Relaxed crystal structures

Ta6Nb5Ir (Immm), relaxed in r2SCAN:
{"group": "Immm", "cell": {"a": 4.656, "b": 6.558, "c": 13.797}, "sites": [["Ta", "4g", 0, 0.2536, 0], ["Ta", "8l", 0, 0.2481, 0.335], ["Nb", "2b", 0, 0.5, 0.5], ["Nb", "4i", 0, 0, 0.1649], ["Nb", "4j", 0.5, 0, 0.3335], ["Ir", "2c", 0.5, 0.5, 0]]}

Nb6Mn6Si4BAs (P-62m), relaxed in r2SCAN:
{"group": "P-62m", "cell": {"a": 6.457, "c": 7.005}, "sites": [["Nb", "3f", 0.6013, 0, 0], ["Nb", "3g", 0.5872, 0, 0.5], ["Mn", "6i", 0.2439, 0, 0.231], ["Si", "4h", "1/3", "2/3", 0.2491], ["B", "1a", 0, 0, 0], ["As", "1b", 0, 0, 0.5]]}

Nb6Mn6Ge4BAs (P-62m), relaxed in r2SCAN:
{"group": "P-62m", "cell": {"a": 6.582, "c": 7.083}, "sites": [["Nb", "3f", 0.6026, 0, 0], ["Nb", "3g", 0.5938, 0, 0.5], ["Mn", "6i", 0.2395, 0, 0.226], ["Ge", "4h", "1/3", "2/3", 0.2514], ["B", "1a", 0, 0, 0], ["As", "1b", 0, 0, 0.5]]}

Nb6Mn6Ge4BSb (P-62m), relaxed in r2SCAN:
{"group": "P-62m", "cell": {"a": 6.6, "c": 7.24}, "sites": [["Nb", "3f", 0.6027, 0, 0], ["Nb", "3g", 0.5748, 0, 0.5], ["Mn", "6i", 0.2429, 0, 0.213], ["Ge", "4h", "1/3", "2/3", 0.2475], ["B", "1a", 0, 0, 0], ["Sb", "1b", 0, 0, 0.5]]}

Nb6Mn6GeSi5 (P-62m), relaxed in r2SCAN:
{"group": "P-62m", "cell": {"a": 6.532, "c": 7.09}, "sites": [["Nb", "3f", 0.5888, 0, 0], ["Nb", "3g", 0.585, 0, 0.5], ["Mn", "6i", 0.2536, 0, 0.2459], ["Si", "4h", "1/3", "2/3", 0.2499], ["Si", "1a", 0, 0, 0], ["Ge", "1b", 0, 0, 0.5]]}

Nb6Mn6Ge3SiBAs (P3), relaxed in r2SCAN:
{"group": "P3", "cell": {"a": 6.567, "c": 7.042}, "sites": [["Nb", "3d", 0.6025, -0.0007, 0], ["Nb", "3d", 0.5931, -0.0006, 0.499], ["Mn", "3d", 0.2367, 0.0013, 0.2313], ["Mn", "3d", 0.2368, 0.0005, 0.7682], ["As", "1b", "1/3", "2/3", 0.2501], ["Ge", "1b", "1/3", "2/3", 0.7489], ["Ge", "1c", "2/3", "1/3", 0.2499], ["Ge", "1c", "2/3", "1/3", 0.7491], ["B", "1a", 0, 0, -0.0002], ["Si", "1a", 0, 0, 0.4998]]}

Nb6Mn6BeSi3As2 (P3), relaxed in r2SCAN:
{"group": "P3", "cell": {"a": 6.506, "c": 7.093}, "sites": [["Nb", "3d", 0.5937, 0.0023, 0], ["Nb", "3d", 0.5894, 0.0029, 0.5042], ["Mn", "3d", 0.249, 0.0072, 0.2381], ["Mn", "3d", 0.2475, -0.0017, 0.7643], ["As", "1b", "1/3", "2/3", 0.2524], ["Si", "1b", "1/3", "2/3", 0.7513], ["Si", "1c", "2/3", "1/3", 0.2524], ["Si", "1c", "2/3", "1/3", 0.7521], ["Be", "1a", 0, 0, 0.0002], ["As", "1a", 0, 0, 0.5027]]}

Nb6Mn6BeGeSi2As2 (P3), relaxed in r2SCAN:
{"group": "P3", "cell": {"a": 6.561, "c": 7.101}, "sites": [["Nb", "3d", 0.5925, -0.0005, 0], ["Nb", "3d", 0.5903, -0.0007, 0.4988], ["Mn", "3d", 0.2481, 0.0064, 0.2352], ["Mn", "3d", 0.243, -0.0049, 0.7646], ["As", "1b", "1/3", "2/3", 0.2502], ["Si", "1b", "1/3", "2/3", 0.748], ["Si", "1c", "2/3", "1/3", 0.2509], ["Ge", "1c", "2/3", "1/3", 0.7481], ["Be", "1a", 0, 0, -0.0001], ["As", "1a", 0, 0, 0.5001]]}

Nb6Mn6BeSi3As2 (P21/m), relaxed in r2SCAN:
{"group": "P2_1/m", "cell": {"a": 6.354, "b": 10.638, "c": 7.543, "beta": 89.91}, "sites": [["Nb", "2e", 0.0465, 0.75, 0.1714], ["Nb", "4f", 0.0336, 0.088, 0.178], ["Nb", "2e", 0.5336, 0.75, 0.3292], ["Nb", "4f", 0.5371, 0.0868, 0.3261], ["Mn", "2e", 0.1403, 0.75, 0.5629], ["Mn", "4f", 0.1348, 0.0828, 0.5603], ["Mn", "2e", 0.6288, 0.75, 0.9296], ["Mn", "4f", 0.6439, 0.0918, 0.9404], ["Be", "2e", 0.2586, 0.75, 0.8648], ["As", "4f", 0.2614, 0.0828, 0.8715], ["Si", "2e", 0.7635, 0.75, 0.6268], ["Si", "4f", 0.7618, 0.0818, 0.6298]]}

Nb6Mn6BeSi3As2 (P321), relaxed in r2SCAN:
{"group": "P321", "cell": {"a": 6.536, "c": 7.074}, "sites": [["Nb", "3e", 0.5928, 0, 0], ["Nb", "3f", 0.5903, 0, 0.5], ["Mn", "6g", 0.2446, 0.006, 0.2406], ["As", "2d", "1/3", "2/3", 0.2502], ["Si", "2d", "1/3", "2/3", 0.7495], ["Be", "1a", 0, 0, 0], ["Si", "1b", 0, 0, 0.5]]}

Nb6Mn6BeSi3As2 (P-6), relaxed in r2SCAN:
{"group": "P-6", "cell": {"a": 6.538, "c": 7.071}, "sites": [["Nb", "3j", 0.5957, 0.0053, 0], ["Nb", "3k", 0.5934, 0.0058, 0.5], ["Mn", "6l", 0.2449, 0.006, 0.2406], ["As", "2h", "1/3", "2/3", 0.2507], ["Si", "2i", "2/3", "1/3", 0.25], ["Be", "1a", 0, 0, 0], ["Si", "1b", 0, 0, 0.5]]}
